Relaxed structures from a DFT study of one Rh atom on free-standing monolayer 1H-TaS2 with one S vacancy in the upper face

They can include metastable forms and reference structures, such as a clean host or a free molecule. Learned potentials proposed many of the starting structures, and made any amorphous part.

A slab (RhS31Ta16, net moment 2 μB), relaxed in rev-vdW-DF2:
48
Lattice="13.3021 0 0 -6.6511 11.52 0 0 0 17" pbc="T T F"
Rh 5.28 10.735 6.71
S 9.747 0.054 6.789
S 4.913 8.424 6.782
S -1.673 2.964 6.936
S -4.924 8.602 6.932
S 1.597 8.605 6.912
S 6.598 0.01 7.035
S 4.989 2.88 7.021
S 8.269 2.927 7.015
S -0.015 5.731 7.016
S 3.305 5.709 7.041
S 6.671 5.705 7.022
S 9.967 5.753 7.042
S -1.691 8.65 7.007
S 3.344 0.018 7.078
S 1.688 2.883 7.074
S 0.117 0.081 8.092
Ta 11.288 1.12 8.449
Ta 6.613 9.228 8.44
Ta 3.254 9.557 8.382
Ta 5.018 1.012 8.635
Ta 8.273 1.016 8.568
Ta -0.01 3.841 8.59
Ta 3.389 3.83 8.635
Ta 6.602 3.814 8.609
Ta 9.938 3.82 8.586
Ta -1.654 6.745 8.572
Ta 1.646 6.743 8.556
Ta 5.015 6.663 8.567
Ta 8.288 6.712 8.586
Ta -3.323 9.576 8.597
Ta 0.011 9.577 8.556
Ta 2.031 1.16 8.794
S -1.641 2.851 10.134
S -0.004 5.761 10.133
S 3.317 5.788 10.136
S 9.975 5.757 10.134
S -1.655 8.643 10.145
S -5.012 8.687 10.134
S 1.708 8.668 10.085
S 4.932 8.667 10.05
S 0.023 11.501 10.14
S 3.314 11.461 10.052
S 5.012 2.893 10.235
S 8.305 2.882 10.169
S 6.65 5.757 10.162
S 1.642 2.982 10.283
S -3.242 11.452 10.29

A slab (RhS31Ta16, net moment 2 μB), relaxed in rev-vdW-DF2:
48
Lattice="13.3021 0 0 -6.6511 11.52 0 0 0 17" pbc="T T F"
S 13.297 0.002 6.888
S -3.318 5.767 6.933
S -0.002 5.794 6.943
S 3.312 5.768 6.943
S -1.634 8.623 6.939
S 1.632 8.624 6.943
S -0.002 11.51 6.933
S -1.65 2.907 6.955
S 1.638 2.912 6.953
S 4.972 2.87 6.966
S 8.332 2.87 6.964
S 6.651 5.779 6.965
S 4.947 8.645 6.953
S -4.957 8.65 6.951
S -3.319 11.488 6.951
S 3.308 11.495 6.955
Ta 5.033 0.943 8.517
Ta 1.686 0.977 8.482
Ta 8.259 0.952 8.521
Ta 11.621 0.971 8.491
Ta 6.659 3.836 8.527
Ta -0.009 3.912 8.508
Ta 3.347 3.876 8.519
Ta 9.957 3.892 8.521
Ta -1.667 6.721 8.528
Ta 1.654 6.724 8.529
Ta 4.968 6.683 8.518
Ta 8.351 6.689 8.517
Ta -3.255 9.56 8.507
Ta -0.003 9.603 8.528
Ta 3.258 9.572 8.508
Ta 6.648 9.571 8.482
S -1.645 2.876 10.064
S 1.633 2.875 10.06
S 4.971 2.87 10.076
S 8.331 2.87 10.081
S -3.322 5.767 10.112
S -0.003 5.776 10.107
S 3.314 5.767 10.102
S 6.651 5.78 10.076
S -1.652 8.634 10.109
S 1.647 8.634 10.107
S -4.987 8.669 10.06
S 4.977 8.668 10.06
Rh -6.649 11.519 10.053
S -3.35 11.504 10.06
S -0.004 11.513 10.112
S 3.337 11.507 10.064

A slab (RhS31Ta16, net moment 2 μB), relaxed in rev-vdW-DF2:
48
Lattice="13.3021 0 0 -6.6511 11.52 0 0 0 17" pbc="T T F"
S 5.004 2.891 6.948
S -1.673 2.978 6.887
S 1.671 2.982 6.884
S 6.649 5.739 6.946
S -4.909 8.585 6.881
S 4.901 8.58 6.88
S -3.241 11.481 6.884
S 3.236 11.481 6.887
S 8.284 2.896 6.95
S -3.315 5.766 6.997
S -0.005 5.781 6.964
S 3.306 5.771 6.994
S -1.648 8.631 6.965
S 1.642 8.634 6.965
S 0 11.509 6.999
S 13.299 0.002 7.342
Ta 1.908 1.105 8.368
Ta 11.392 1.104 8.375
Ta 6.648 9.312 8.36
Ta 5.001 1.003 8.532
Ta 8.305 1.012 8.532
Ta 3.377 3.836 8.532
Ta 9.927 3.822 8.531
Ta 0.001 3.873 8.51
Ta 6.637 3.85 8.539
Ta 5.018 6.677 8.53
Ta 8.282 6.686 8.53
Ta -3.292 9.582 8.511
Ta 3.299 9.582 8.51
Ta -1.635 6.736 8.553
Ta 1.629 6.738 8.553
Ta -0.002 9.567 8.554
Rh -6.641 11.509 9.683
S 6.651 -0.001 10.085
S -1.643 2.871 10.06
S 1.643 2.872 10.058
S 4.991 2.884 10.12
S 8.297 2.889 10.117
S -0.005 5.739 10.119
S -3.326 5.761 10.084
S 3.315 5.767 10.088
S 6.649 5.756 10.12
S -4.995 8.665 10.056
S -1.685 8.652 10.12
S 1.679 8.655 10.118
S 4.987 8.661 10.055
S -3.35 11.511 10.059
S 3.344 11.507 10.06

A slab (RhS31Ta16, net moment 2 μB), relaxed in rev-vdW-DF2:
48
Lattice="13.3021 0 0 -6.6511 11.52 0 0 0 17" pbc="T T F"
S 8.146 2.712 6.15
S -3.266 5.928 6.185
S 4.939 8.509 6.321
S 8.303 8.607 6.291
S 3.32 11.393 6.274
S 3.308 0.036 6.404
S 6.606 5.7 6.367
S 1.647 8.514 6.434
S -1.617 8.623 6.381
S -6.538 11.481 6.36
S -0.018 11.463 6.379
S 4.918 2.833 6.46
S 3.275 5.66 6.49
S 1.549 2.884 6.673
S -0.008 5.555 6.675
S 11.674 2.792 7.289
Ta 9.604 3.987 7.437
Rh 11.701 0.412 7.845
Ta 6.574 9.544 7.76
Ta 8.351 0.806 7.874
Ta 8.263 6.694 7.87
Ta -3.338 9.577 7.898
Ta 3.318 9.577 7.912
Ta 1.695 0.885 8.007
Ta 5.03 0.907 7.998
Ta 6.621 3.785 7.956
Ta 4.978 6.624 7.984
Ta -1.68 6.766 7.98
Ta 0.023 9.582 7.974
Ta 3.345 3.811 8.116
Ta 1.697 6.68 8.087
Ta 0.127 3.857 8.584
S 8.434 2.854 9.403
S 9.964 5.663 9.356
S 5.018 8.653 9.448
S 8.239 8.669 9.405
Ta 10.776 2.298 9.486
S 6.69 5.737 9.509
S -1.691 8.663 9.52
S -3.347 11.44 9.537
S 0.088 11.51 9.529
S 5.07 2.816 9.592
S 3.378 5.744 9.642
S 1.705 8.66 9.553
S 3.456 11.505 9.625
S -0.045 5.959 9.742
S 1.848 2.676 9.766
S -0.992 3.211 10.85

A slab (RhS31Ta16, net moment 2 μB), relaxed in rev-vdW-DF2:
48
Lattice="13.3021 0 0 -6.6511 11.52 0 0 0 17" pbc="T T F"
S 8.165 2.689 6.15
S 3.213 11.302 6.22
S -3.272 5.97 6.263
S 6.622 5.739 6.386
S 4.948 8.569 6.446
S -0.062 11.438 6.438
S 4.937 2.837 6.459
S 3.28 5.681 6.535
S 1.622 8.494 6.49
S -1.675 8.64 6.507
S 8.265 8.708 6.486
S -3.38 11.5 6.538
S -0.021 5.549 6.735
S 1.543 2.857 6.764
S -1.601 2.779 7.257
Ta 9.603 3.974 7.434
Rh 11.413 0.452 7.845
Ta 8.343 0.779 7.89
Ta 6.617 3.813 7.946
Ta 5.02 6.624 8.027
Ta 8.262 6.679 7.959
Ta 3.268 9.584 7.971
Ta 5.03 0.959 8.055
Ta 3.396 3.809 8.136
Ta 1.697 6.682 8.14
Ta -1.659 6.751 8.073
Ta 6.553 9.38 8.103
Ta -3.348 9.575 8.097
Ta 0.017 9.569 8.051
Ta 1.978 1.044 8.268
Ta 0.138 3.869 8.633
S 0.017 0.007 9.066
S 8.399 2.848 9.4
S 9.988 5.597 9.414
Ta 10.74 2.35 9.466
S 6.723 0 9.567
S 5.125 2.857 9.631
S 6.699 5.699 9.565
S 8.307 8.55 9.624
S -1.653 8.628 9.641
S 1.703 8.641 9.623
S 4.934 8.556 9.628
S 9.942 0.011 9.682
S 3.397 5.739 9.665
S -0.011 5.941 9.818
S -3.17 11.444 9.755
S 1.935 2.848 9.918
S -0.951 3.118 10.85

A slab (RhS31Ta16, net moment 2 μB), relaxed in rev-vdW-DF2:
48
Lattice="13.3021 0 0 -6.6511 11.52 0 0 0 17" pbc="T T F"
S 6.651 -0.001 6.916
S -1.644 2.871 6.943
S 1.644 2.873 6.943
S 4.992 2.884 6.883
S 8.297 2.889 6.886
S -0.004 5.738 6.882
S -3.325 5.76 6.916
S 3.315 5.766 6.913
S 6.649 5.755 6.882
S -4.994 8.665 6.943
S -1.684 8.652 6.882
S 1.68 8.654 6.883
S 4.986 8.66 6.944
S -3.35 11.512 6.943
S 3.344 11.508 6.942
Rh -6.642 11.515 7.317
Ta -1.634 6.736 8.448
Ta 1.629 6.739 8.448
Ta 0 9.566 8.448
Ta 5.002 1.002 8.47
Ta 8.305 1.012 8.471
Ta 3.377 3.837 8.47
Ta 6.636 3.85 8.463
Ta 9.927 3.822 8.471
Ta 0.002 3.873 8.492
Ta 5.017 6.676 8.47
Ta 8.284 6.686 8.47
Ta -3.292 9.581 8.49
Ta 3.298 9.582 8.492
Ta 1.908 1.105 8.635
Ta 11.389 1.105 8.63
Ta 6.648 9.315 8.634
S 13.298 0.002 9.659
S -3.316 5.767 10.004
S -0.005 5.78 10.038
S 3.306 5.772 10.007
S -1.648 8.631 10.036
S 1.643 8.634 10.037
S -0.001 11.508 10.004
S 5.004 2.891 10.053
S 8.284 2.897 10.052
S -1.673 2.979 10.117
S 1.672 2.983 10.118
S 6.649 5.74 10.054
S -4.911 8.585 10.117
S 4.904 8.58 10.118
S -3.24 11.48 10.117
S 3.234 11.479 10.117

A slab (RhS31Ta16, net moment 2 μB), relaxed in rev-vdW-DF2:
48
Lattice="13.3021 0 0 -6.6511 11.52 0 0 0 17" pbc="T T F"
S -0.952 3.117 6.149
S 1.934 2.847 7.082
S -0.011 5.942 7.181
S -3.171 11.444 7.246
S 9.941 0.013 7.316
S 3.397 5.739 7.334
S 6.722 0 7.433
S 5.123 2.857 7.369
S 6.698 5.698 7.434
S 8.308 8.549 7.376
S -1.653 8.628 7.359
S 1.703 8.642 7.377
S 4.934 8.556 7.371
Ta 10.739 2.351 7.534
S 8.399 2.849 7.602
S 9.989 5.595 7.587
S 0.017 0.007 7.933
Ta 0.138 3.869 8.366
Ta 1.977 1.043 8.734
Ta 5.029 0.959 8.945
Ta 3.395 3.809 8.864
Ta 1.697 6.682 8.86
Ta -1.66 6.752 8.927
Ta 6.553 9.38 8.896
Ta -3.348 9.575 8.904
Ta 0.017 9.57 8.949
Ta 5.02 6.624 8.972
Ta 8.262 6.679 9.04
Ta 3.269 9.585 9.029
Ta 8.342 0.778 9.109
Ta 6.616 3.813 9.054
Rh 11.412 0.454 9.154
Ta 9.601 3.975 9.57
S -1.603 2.782 9.742
S 1.541 2.857 10.236
S -0.021 5.55 10.264
S 4.936 2.837 10.541
S 3.281 5.681 10.465
S 1.623 8.495 10.509
S -1.674 8.64 10.493
S 8.264 8.707 10.513
S -3.38 11.5 10.463
S 6.623 5.74 10.613
S 4.947 8.569 10.553
S -0.062 11.438 10.562
S -3.272 5.971 10.738
S 3.213 11.302 10.779
S 8.164 2.688 10.851

A slab (RhS31Ta16, net moment 2 μB), relaxed in rev-vdW-DF2:
48
Lattice="13.3021 0 0 -6.6511 11.52 0 0 0 17" pbc="T T F"
S -0.989 3.208 6.152
S 1.856 2.686 7.23
S -0.046 5.955 7.259
S 5.077 2.821 7.406
S 3.377 5.743 7.366
S 1.706 8.66 7.445
S 3.45 11.504 7.369
Ta 10.775 2.296 7.511
S 6.688 5.738 7.492
S -1.694 8.664 7.478
S -3.343 11.437 7.461
S 0.085 11.51 7.476
S 8.434 2.855 7.593
S 9.962 5.673 7.647
S 5.011 8.648 7.552
S 8.232 8.679 7.603
Ta 0.127 3.853 8.416
Ta 3.351 3.804 8.887
Ta 1.693 6.686 8.915
Ta 1.723 0.908 8.997
Ta 5.027 0.917 9.002
Ta 6.624 3.785 9.047
Ta 4.984 6.627 9.02
Ta -1.673 6.768 9.02
Ta 0.022 9.575 9.024
Ta 8.357 0.806 9.124
Ta 8.252 6.692 9.134
Ta -3.336 9.573 9.102
Ta 3.31 9.578 9.091
Rh 11.686 0.411 9.156
Ta 6.553 9.518 9.257
Ta 9.606 3.986 9.558
S 11.674 2.789 9.709
S 1.553 2.894 10.334
S -0.01 5.551 10.325
S 4.926 2.836 10.547
S 3.273 5.66 10.508
S 3.317 0.031 10.601
S 6.603 5.698 10.641
S 1.645 8.514 10.57
S -1.618 8.624 10.621
S -6.529 11.48 10.607
S -0.018 11.463 10.615
S 4.925 8.502 10.695
S 8.309 8.608 10.713
S 3.313 11.389 10.733
S 8.151 2.712 10.848
S -3.267 5.928 10.812

A slab (RhS31Ta16, net moment 2 μB), relaxed in rev-vdW-DF2:
48
Lattice="13.3021 0 0 -6.6511 11.52 0 0 0 17" pbc="T T F"
S 3.523 -0.001 6.613
S -0.172 0.759 6.58
S 1.807 3.079 6.673
S 11.471 3.094 6.779
S -0.012 5.844 6.833
S -1.65 8.638 6.833
S 3.251 11.459 6.802
S 6.704 0.041 6.87
S 5.06 2.908 6.901
S 8.245 2.908 6.931
S 3.399 5.847 6.949
S 8.427 8.435 6.929
S 1.685 8.669 6.897
S 6.624 5.763 7.03
S 9.885 5.78 6.985
S 5.082 8.707 7.183
Rh 7.148 10.286 7.275
Ta 1.842 0.985 7.963
Ta 11.439 1.101 8.211
Ta 0.025 3.865 8.278
Ta -3.327 9.635 8.338
Ta 4.975 0.94 8.395
Ta 3.377 3.872 8.418
Ta 1.664 6.734 8.447
Ta -1.684 6.751 8.441
Ta -0.043 9.635 8.406
Ta 8.36 0.988 8.455
Ta 9.893 3.833 8.509
Ta 3.255 9.577 8.533
Ta 6.624 3.853 8.56
Ta 8.228 6.649 8.66
Ta 5.031 6.662 8.661
Ta 6.575 9.047 9.236
S 3.151 0.057 9.833
S 1.587 2.723 9.761
S -1.581 2.824 9.896
S -0.022 5.694 9.936
S 6.64 0.018 9.982
S 10.088 0.016 9.989
S 4.935 2.801 10.019
S 1.552 8.641 10.026
S -1.695 8.692 9.959
S 8.295 2.828 10.089
S -3.262 5.725 10.084
S 3.22 5.677 10.069
S 6.613 5.663 10.243
S -4.731 8.589 10.303
S 4.643 8.57 10.42

A slab (RhS31Ta16, net moment 2 μB), relaxed in rev-vdW-DF2:
48
Lattice="13.3021 0 0 -6.6511 11.52 0 0 0 17" pbc="T T F"
S 0.17 0.767 6.55
S 3.139 11.507 6.636
S 11.502 3.086 6.684
S 1.842 3.092 6.783
S 0.011 5.849 6.845
S -3.252 11.452 6.809
S 6.605 0.037 6.883
S 8.249 2.909 6.919
S 1.65 8.644 6.858
S -1.684 8.662 6.909
S 5.054 2.9 6.954
S 3.426 5.789 6.996
S 9.907 5.851 6.962
S 4.897 8.45 6.953
S 6.686 5.766 7.052
S 8.23 8.706 7.205
Rh 6.175 10.302 7.3
Ta 11.475 0.996 7.969
Ta 1.846 1.085 8.198
Ta -0.004 3.874 8.29
Ta 8.314 0.939 8.409
Ta 9.932 3.879 8.43
Ta 0.019 9.626 8.426
Ta 3.331 9.632 8.358
Ta 4.948 0.965 8.47
Ta 3.405 3.844 8.522
Ta -1.659 6.738 8.465
Ta 1.695 6.739 8.456
Ta 6.665 3.853 8.577
Ta -3.242 9.584 8.557
Ta 5.083 6.651 8.678
Ta 8.284 6.667 8.681
Ta 6.74 9.049 9.26
S 10.159 0.061 9.837
S 11.725 2.725 9.766
S 1.583 2.81 9.897
S 3.2 0.023 10
S 6.67 0.016 10.001
S 8.374 2.804 10.028
S 0.022 5.693 9.952
S 1.695 8.694 9.969
S 4.999 2.819 10.096
S -3.216 5.678 10.089
S 3.267 5.73 10.102
S -1.549 8.632 10.054
S 6.694 5.662 10.258
S 4.739 8.594 10.322
S -4.637 8.576 10.45
